Relaxed surfaces of Sm2Ni2Si2Br (P-4m2)

Miller indices refer to the conventional cell with roughly a = 4.0 Å, c = 9.2 Å. A slab's termination, or an adsorbate's site, needn't be the most stable one. Unless it was free, the lattice is the bulk crystal's, which may come from another functional.

A (001) slab (4 Br, 8 Ni, 8 Si and 8 Sm atoms), relaxed in r2SCAN:
28
Lattice="5.6275 0 0 0 5.6275 0 0 0 34.1948" pbc="T T F"
Br 0 0 7.879
Sm 4.277 1.351 10.167
Sm 1.351 4.277 10.167
Si 1.439 1.439 11.272
Si 4.189 4.189 11.272
Ni 0 0 12.385
Ni 2.814 0 12.42
Ni 0 2.814 12.42
Ni 2.814 2.814 12.451
Si 4.227 1.401 13.563
Si 1.401 4.227 13.563
Sm 1.406 1.406 14.671
Sm 4.222 4.222 14.671
Br 0 0 17.095
Br 2.814 2.814 17.099
Sm 4.219 1.408 19.524
Sm 1.408 4.219 19.524
Si 1.413 1.413 20.632
Si 4.215 4.215 20.632
Ni 0 0 21.744
Ni 2.814 0 21.775
Ni 0 2.814 21.775
Ni 2.814 2.814 21.81
Si 4.253 1.375 22.923
Si 1.375 4.253 22.923
Sm 1.463 1.463 24.027
Sm 4.165 4.165 24.027
Br 2.814 2.814 26.316

A (101) slab (4 Br, 8 Ni, 8 Si and 8 Sm atoms), relaxed in r2SCAN with the first 12 atoms held:
28
Lattice="3.9793 0 0 0 10.1776 0 0 0 29.1695" pbc="T T F"
Ni 0 7.066 11.838
Sm 1.99 9.142 12.72
Sm 0 4.212 12.787
Br 0 1.199 13.669
Ni 1.99 6.288 13.669
Si 0 7.336 14.115
Si 1.99 4.462 15.055
Ni 0 5.51 15.5
Sm 0 2.656 16.45
Sm 1.99 7.586 16.382
Ni 1.99 4.732 17.332
Br 0 9.821 17.332
Si 1.99 7.602 7.731
Ni 0 8.404 8.322
Br 0 2.647 8.538
Sm 1.99 0.287 8.842
Sm 0 5.744 9.138
Ni 1.99 7.806 10.059
Si 0 8.954 10.484
Si 1.99 5.933 11.385
Si 0 5.806 17.799
Si 1.99 2.83 18.65
Ni 0 3.933 19.11
Sm 0 1.13 20.091
Sm 1.99 5.992 20.146
Ni 1.99 3.212 20.815
Br 0 8.354 20.925
Si 0 3.989 21.42

A (102) slab (4 Br, 8 Ni, 8 Si and 8 Sm atoms), relaxed in r2SCAN with the first 7 atoms held:
28
Lattice="3.9793 0 0 0 12.2917 0 0 0 27.5491" pbc="T T F"
Ni 1.99 3.274 13.016
Sm 1.99 6.282 12.961
Si 1.99 1.118 13.795
Si 0 4.142 13.754
Ni 0 1.986 14.533
Br 0 8.132 14.533
Sm 0 11.27 14.588
Si 1.99 6.4 7.761
Br 0 1.22 8.479
Sm 0 4.136 8.572
Ni 0 6.991 8.584
Sm 1.99 8.734 9.782
Ni 1.99 5.858 10.016
Si 1.99 3.707 10.793
Si 0 6.762 10.799
Br 0 10.703 11.25
Sm 0 1.541 11.478
Ni 0 4.586 11.51
Sm 1.99 3.719 16.048
Ni 1.99 0.67 16.052
Si 1.99 10.719 16.691
Si 0 1.57 16.828
Ni 0 11.63 17.48
Br 0 5.667 17.58
Sm 0 8.679 17.572
Ni 1.99 10.377 18.877
Sm 1.99 0.808 18.988
Si 0 10.945 19.729

A (112) slab (5 Br, 10 Ni, 10 Si and 10 Sm atoms), relaxed in r2SCAN:
35
Lattice="5.6275 0 0 0 10.9278 0 0 0 26.3467" pbc="T T F"
Si 4.207 0.307 7.794
Br 0.388 4.092 8.22
Sm 1.417 1.211 8.357
Sm 1.33 7.003 8.471
Ni 2.913 9.544 8.512
Ni 5.466 9.53 8.515
Si 4.163 7.76 9.016
Si 1.372 9.75 10.127
Br 2.816 2.553 10.761
Sm 4.208 5.362 10.763
Ni 2.763 8.038 10.813
Ni 5.622 8.03 10.793
Sm 4.18 10.712 10.816
Si 1.388 6.302 11.393
Si 4.2 8.304 12.591
Sm 1.384 9.223 13.137
Br 0.06 1.117 13.173
Sm 1.384 3.939 13.21
Ni 2.823 6.581 13.173
Ni 5.581 6.581 13.173
Si 4.2 4.858 13.756
Si 1.388 6.859 14.954
Sm 4.18 2.449 15.531
Ni 2.763 5.124 15.534
Ni 5.622 5.132 15.554
Sm 4.208 7.8 15.584
Br 2.816 10.608 15.585
Si 1.372 3.412 16.22
Si 4.163 5.402 17.33
Ni 2.913 3.618 17.835
Ni 5.466 3.632 17.831
Sm 1.33 6.159 17.875
Sm 1.417 1.023 17.99
Br 0.388 9.069 18.127
Si 4.207 1.927 18.553

A (001) slab (2 Br, 4 Ni, 4 Si and 4 Sm atoms), relaxed in r2SCAN with the first 6 atoms held:
14
Lattice="3.9793 0 0 0 3.9793 0 0 0 31.767" pbc="T T F"
Sm 0 1.99 12.242
Br 0 0 14.67
Sm 1.99 0 17.097
Si 0 1.99 18.214
Ni 0 0 19.353
Ni 1.99 1.99 19.353
Sm 1.99 0 7.836
Si 0 1.99 8.816
Ni 0 0 9.978
Ni 1.99 1.99 9.984
Si 1.99 0 11.153
Si 1.99 0 20.477
Sm 0 1.99 21.761
Br 0 0 23.852

A (113) slab (10 Br, 20 Ni, 20 Si and 20 Sm atoms), relaxed in r2SCAN:
70
Lattice="5.6275 0 0 0 25.2193 0 0 0 25.9114" pbc="T T F"
Br 0.113 3.818 7.692
Sm 1.333 6.373 8.425
Sm 4.167 19.183 8.443
Si 1.358 23.267 8.541
Si 4.244 10.661 8.573
Ni 2.928 8.894 8.973
Ni 5.504 8.86 8.968
Ni 0.084 21.481 8.993
Ni 2.633 21.497 8.993
Si 1.355 19.635 9.136
Si 4.177 7.063 9.172
Sm 1.441 11.44 9.259
Sm 4.205 24.058 9.267
Br 0.381 14.25 9.577
Br 2.981 1.54 9.854
Sm 4.249 4.312 10.301
Sm 1.321 16.981 10.427
Si 1.395 8.777 10.613
Si 4.171 21.438 10.639
Ni 0.034 6.958 10.928
Ni 2.806 19.603 10.934
Ni 5.537 19.59 10.944
Ni 2.776 6.965 10.961
Si 4.152 17.758 11.098
Si 1.422 5.138 11.158
Sm 4.206 9.59 11.46
Sm 1.348 22.191 11.474
Br 2.851 12.337 11.851
Br 0.037 24.934 11.87
Sm 1.434 2.453 12.421
Sm 4.179 15.093 12.44
Si 4.239 6.871 12.722
Si 1.362 19.478 12.715
Ni 2.854 5.075 12.956
Ni 5.62 5.075 12.956
Ni 2.772 17.685 12.956
Ni 5.575 17.685 12.956
Si 4.239 3.279 13.189
Si 1.362 15.892 13.197
Sm 1.434 7.698 13.49
Sm 4.179 20.277 13.471
Br 0.037 10.435 14.042
Br 2.851 23.033 14.06
Sm 1.348 13.178 14.437
Sm 4.206 0.56 14.451
Si 1.422 5.013 14.753
Si 4.152 17.611 14.813
Ni 0.034 3.192 14.983
Ni 2.776 3.185 14.95
Ni 2.806 15.766 14.977
Ni 5.537 15.78 14.967
Si 1.395 1.374 15.298
Si 4.171 13.932 15.272
Sm 1.321 18.389 15.484
Sm 4.249 5.838 15.611
Br 2.981 8.611 16.058
Br 0.381 21.119 16.335
Sm 4.205 11.312 16.645
Si 4.177 3.087 16.74
Sm 1.441 23.93 16.652
Si 1.355 15.735 16.776
Ni 2.928 1.256 16.938
Ni 5.504 1.29 16.944
Ni 0.084 13.889 16.918
Ni 2.633 13.873 16.918
Si 4.244 24.708 17.339
Si 1.358 12.103 17.37
Sm 1.333 3.777 17.486
Sm 4.167 16.186 17.469
Br 0.113 6.333 18.22

A (203) slab (7 Br, 14 Ni, 14 Si and 14 Sm atoms), relaxed in r2SCAN with the first 19 atoms held:
49
Lattice="3.9793 0 0 0 22.2149 0 0 0 28.4299" pbc="T T F"
Sm 0 2.79 12.164
Si 0 17.83 12.31
Br 0 21.888 12.537
Si 1.99 14.839 12.764
Sm 1.99 7.664 12.91
Ni 1.99 4.692 13.376
Ni 0 15.8 13.376
Sm 0 12.828 13.842
Si 0 5.653 13.988
Br 0 9.712 14.215
Si 1.99 2.663 14.442
Sm 1.99 17.702 14.588
Ni 0 3.623 15.054
Ni 1.99 14.731 15.054
Sm 0 0.651 15.52
Si 0 15.691 15.666
Br 0 19.75 15.893
Si 1.99 12.701 16.12
Sm 1.99 5.526 16.266
Si 1.99 6.986 7.729
Ni 0 7.7 8.442
Sm 0 4.889 8.885
Br 0 1.981 9.255
Sm 1.99 9.637 9.273
Si 1.99 17.102 9.388
Br 0 12.017 9.48
Ni 1.99 6.847 10.047
Ni 0 17.807 10.099
Sm 0 15.012 10.478
Si 0 7.885 10.671
Si 1.99 4.834 11.125
Sm 1.99 19.692 11.141
Ni 0 5.825 11.697
Ni 1.99 16.858 11.705
Ni 1.99 2.518 16.743
Ni 0 13.67 16.697
Sm 0 10.761 17.213
Si 0 3.518 17.387
Br 0 7.736 17.515
Si 1.99 0.381 17.686
Sm 1.99 15.533 18.029
Ni 0 1.393 18.342
Ni 1.99 12.674 18.311
Sm 0 20.689 18.835
Si 0 13.366 18.999
Br 0 17.679 19.219
Sm 1.99 3.06 19.63
Ni 1.99 0.346 19.896
Si 0 1.028 20.661

A (102) slab (4 Br, 8 Ni, 8 Si and 8 Sm atoms), relaxed in r2SCAN with the first 9 atoms held:
28
Lattice="3.9793 0 0 0 12.2917 0 0 0 28.3278" pbc="T T F"
Ni 1.99 3.274 13.016
Sm 1.99 6.282 12.961
Si 1.99 1.118 13.795
Si 0 4.142 13.754
Ni 0 1.986 14.533
Br 0 8.132 14.533
Sm 0 11.27 14.588
Ni 1.99 0.698 16.049
Sm 1.99 3.705 15.993
Si 1.99 6.464 7.755
Sm 0 4.334 8.576
Ni 0 7.04 8.581
Sm 1.99 8.795 9.748
Ni 1.99 5.887 10.04
Br 0 11.141 10.099
Si 1.99 3.669 10.727
Si 0 6.848 10.811
Ni 0 4.61 11.483
Sm 0 1.577 11.574
Si 1.99 10.756 16.696
Si 0 1.545 16.815
Br 0 5.66 17.488
Sm 0 8.664 17.543
Ni 0 11.632 17.483
Ni 1.99 10.398 18.865
Sm 1.99 0.979 19.164
Si 0 10.865 19.68
Br 0 2.498 20.643

A (102) slab (6 Br, 12 Ni, 12 Si and 12 Sm atoms), relaxed in r2SCAN with the first 9 atoms held:
42
Lattice="3.9793 0 0 0 12.2917 0 0 0 34.3929" pbc="T T F"
Ni 1.99 0.698 16.049
Sm 1.99 3.705 15.993
Si 0 1.566 16.786
Si 1.99 10.833 16.828
Br 0 5.555 17.565
Sm 0 8.694 17.621
Ni 0 11.701 17.565
Sm 1.99 1.129 19.026
Ni 1.99 10.413 19.082
Si 1.99 6.526 7.817
Sm 0 4.392 8.593
Ni 0 7.091 8.657
Sm 1.99 8.831 9.819
Ni 1.99 5.924 10.098
Br 0 11.178 10.054
Si 1.99 3.697 10.726
Si 0 6.87 10.884
Ni 0 4.621 11.519
Sm 0 1.591 11.554
Ni 1.99 3.26 12.999
Sm 1.99 6.271 13.041
Si 1.99 1.076 13.766
Si 0 4.125 13.77
Ni 0 1.955 14.513
Br 0 8.172 14.549
Sm 0 11.271 14.659
Si 0 11.286 19.84
Si 1.99 8.273 19.878
Br 0 2.995 20.497
Sm 0 6.126 20.549
Ni 0 9.142 20.622
Ni 1.99 7.835 22.133
Sm 1.99 10.868 22.137
Si 1.99 5.594 22.69
Si 0 8.692 22.892
Sm 0 3.516 23.521
Ni 0 6.475 23.506
Br 0 0.522 23.57
Ni 1.99 5.231 24.863
Sm 1.99 8.077 25.241
Si 0 5.689 25.693
Br 0 9.627 26.692

A (203) slab (7 Br, 14 Ni, 14 Si and 14 Sm atoms), relaxed in r2SCAN with the first 21 atoms held:
49
Lattice="3.9793 0 0 0 22.2149 0 0 0 28.6567" pbc="T T F"
Sm 0 2.79 12.164
Si 0 17.83 12.31
Br 0 21.888 12.537
Si 1.99 14.839 12.764
Sm 1.99 7.664 12.91
Ni 1.99 4.692 13.376
Ni 0 15.8 13.376
Sm 0 12.828 13.842
Si 0 5.653 13.988
Br 0 9.712 14.215
Si 1.99 2.663 14.442
Sm 1.99 17.702 14.588
Ni 0 3.623 15.054
Ni 1.99 14.731 15.054
Sm 0 0.651 15.52
Si 0 15.691 15.666
Br 0 19.75 15.893
Si 1.99 12.701 16.12
Sm 1.99 5.526 16.266
Ni 1.99 2.554 16.732
Ni 0 13.661 16.732
Si 1.99 7.117 7.725
Ni 0 7.792 8.468
Sm 0 5.116 8.825
Sm 1.99 9.701 9.377
Si 1.99 17.123 9.385
Br 0 12.07 9.458
Ni 1.99 6.854 10.067
Ni 0 17.828 10.095
Sm 0 15.028 10.477
Si 0 7.916 10.701
Si 1.99 4.75 11.051
Sm 1.99 19.673 11.184
Ni 0 5.794 11.671
Ni 1.99 16.856 11.704
Sm 0 10.752 17.227
Si 0 3.505 17.378
Br 0 7.728 17.461
Si 1.99 0.434 17.689
Sm 1.99 15.534 18.037
Ni 1.99 12.682 18.313
Ni 0 1.415 18.357
Sm 0 20.694 18.797
Si 0 13.36 19.02
Br 0 17.683 19.201
Sm 1.99 3.265 19.782
Ni 1.99 0.38 19.889
Si 0 0.947 20.632
Br 0 4.964 21.055

A (113) slab (5 Br, 10 Ni, 10 Si and 10 Sm atoms), relaxed in r2SCAN with the first 13 atoms held:
35
Lattice="5.6275 0 0 2.8138 12.6097 0 0 0 25.3313" pbc="T T F"
Ni 2.814 6.959 10.865
Ni 5.628 6.959 10.865
Si 1.407 5.171 11.148
Sm 4.221 9.576 11.33
Br 2.814 12.322 11.911
Sm 1.407 2.457 12.491
Si 4.221 6.863 12.673
Ni 2.814 5.075 12.956
Ni 5.628 5.075 12.956
Si 4.221 3.287 13.238
Sm 7.034 7.693 13.421
Br 5.628 10.438 14.001
Sm 4.221 0.574 14.581
Br 5.694 3.759 7.711
Sm 6.96 6.307 8.378
Si 4.237 10.658 8.513
Ni 2.917 8.882 8.866
Ni 5.519 8.857 8.858
Si 4.188 7.061 9.071
Sm 7.061 11.462 9.258
Br 2.97 1.529 9.894
Sm 4.234 4.303 10.328
Si 7.028 8.752 10.52
Si 1.386 5.028 14.8
Ni 2.777 3.196 15.024
Ni 5.66 3.189 15.034
Si 1.405 1.368 15.362
Sm 4.179 5.822 15.479
Br 3.169 8.548 16.27
Sm 4.262 11.351 16.678
Si 4.218 3.182 16.834
Ni 2.948 1.327 17.009
Ni 5.496 1.314 17.015
Si 7.033 12.126 17.448
Sm 1.403 3.658 17.499

A (313) slab (9 Br, 18 Ni, 18 Si and 18 Sm atoms), relaxed in r2SCAN with the first 24 atoms held:
63
Lattice="10.1776 0 0 -1.5558 12.487 0 0 0 26.8159" pbc="T T F"
Sm 9.142 4.309 11.333
Br 1.199 6.49 11.657
Sm 4.212 2.427 11.981
Si 7.336 6.62 12.083
Ni 6.288 4.588 12.241
Ni 5.51 10.831 12.241
Si 4.462 8.798 12.399
Sm 9.142 0.505 12.5
Br 1.199 2.686 12.824
Sm 2.656 11.11 13.148
Si 7.336 2.816 13.25
Ni 6.288 0.783 13.408
Ni 5.51 7.027 13.408
Si 4.462 4.994 13.566
Sm 7.586 9.188 13.668
Br -0.357 11.368 13.991
Sm 2.656 7.305 14.315
Si 5.781 11.499 14.417
Ni 5.51 3.223 14.575
Ni 4.732 9.466 14.575
Si 4.462 1.19 14.733
Sm 7.586 5.384 14.835
Br -0.357 7.564 15.159
Sm 2.656 3.501 15.483
Si 6.197 11.635 7.787
Sm 5.957 1.365 8.539
Si 6.134 7.736 8.883
Ni 6.936 9.835 8.907
Sm -1.241 11.982 8.881
Br 2.926 1.287 9.014
Ni 7.865 3.728 9.029
Br 1.114 9.855 9.126
Sm 4.257 10.056 9.637
Si 8.813 1.787 9.674
Ni 7.03 5.966 9.937
Sm 8.962 8.077 9.98
Si 5.97 3.915 10.104
Ni 6.277 12.207 10.055
Sm 4.259 6.287 10.841
Si 7.445 10.435 10.975
Ni 7.025 2.071 11.105
Ni 6.306 8.402 11.105
Si 5.922 0.074 11.25
Si 5.857 7.728 15.577
Ni 4.741 5.732 15.716
Ni 3.924 11.883 15.688
Si 2.785 9.868 15.811
Sm 7.59 1.546 16.08
Br -0.309 3.635 16.218
Si 5.81 3.917 16.722
Ni 3.959 8.127 16.733
Sm 1.133 12.203 16.676
Ni 4.756 1.868 16.853
Si 2.969 6.08 17.19
Sm 5.958 10.274 17.261
Br 8.362 12.294 17.486
Ni 3.937 4.148 17.81
Sm 1.147 8.247 17.751
Si 5.546 0.064 17.902
Ni 3.164 10.48 17.878
Sm 5.74 6.559 18.358
Br 8.301 8.217 18.671
Si 3.863 8.674 18.984

A (223) slab (9 Br, 18 Ni, 18 Si and 18 Sm atoms), relaxed in r2SCAN with the first 24 atoms held:
63
Lattice="5.6275 0 0 2.8138 20.5487 0 0 0 26.6483" pbc="T T F"
Sm 1.407 10.019 11.222
Ni 2.814 7.385 11.578
Ni 5.628 7.385 11.578
Sm 1.407 4.75 11.934
Si 7.034 18.698 12.046
Br 5.628 1.958 12.219
Si 4.221 5.768 12.393
Sm 4.221 19.716 12.505
Ni 2.814 17.081 12.861
Ni 5.628 17.081 12.861
Sm 4.221 14.446 13.217
Si 1.407 7.845 13.329
Br 2.814 11.655 13.502
Si 7.034 15.465 13.676
Sm 4.221 8.863 13.788
Ni 2.814 6.229 14.143
Ni 5.628 6.229 14.143
Sm 4.221 3.594 14.499
Si 4.221 17.542 14.611
Br 2.814 0.803 14.785
Si 1.407 4.612 14.958
Sm 7.034 18.56 15.07
Ni 2.814 15.925 15.426
Ni 5.628 15.925 15.426
Ni 2.759 19.344 7.862
Ni 5.628 19.347 7.854
Sm 4.155 16.883 8.138
Si 1.416 10.165 8.18
Br 3.191 13.998 8.227
Si 6.998 17.767 8.565
Sm 4.259 11.136 8.662
Ni 2.685 8.57 9.121
Ni 5.751 8.583 9.125
Sm 4.167 6.038 9.404
Br 3.186 3.157 9.528
Si 4.201 19.823 9.48
Si 1.38 6.867 9.828
Sm 4.215 0.287 9.879
Ni 2.818 18.159 10.361
Ni 5.602 18.174 10.373
Sm 7.031 15.561 10.614
Si 4.214 8.989 10.711
Br 5.644 12.765 10.922
Si 4.221 16.533 11.12
Sm 7.016 13.251 15.709
Si 4.217 6.717 15.873
Br 5.627 10.507 16.06
Si 4.212 14.301 16.27
Sm 1.42 7.731 16.385
Ni 2.823 5.085 16.704
Ni 5.604 5.098 16.656
Sm 1.461 2.53 17.226
Si 7.009 16.422 17.179
Si 4.252 3.456 17.485
Sm 4.174 17.241 17.605
Br 3.378 20.169 17.64
Ni 2.677 14.697 17.847
Ni 5.757 14.681 17.851
Sm 4.263 12.125 18.302
Si 1.336 5.516 18.412
Br 3.313 9.164 18.801
Si 7.053 13.074 18.759
Sm 4.116 6.248 18.887
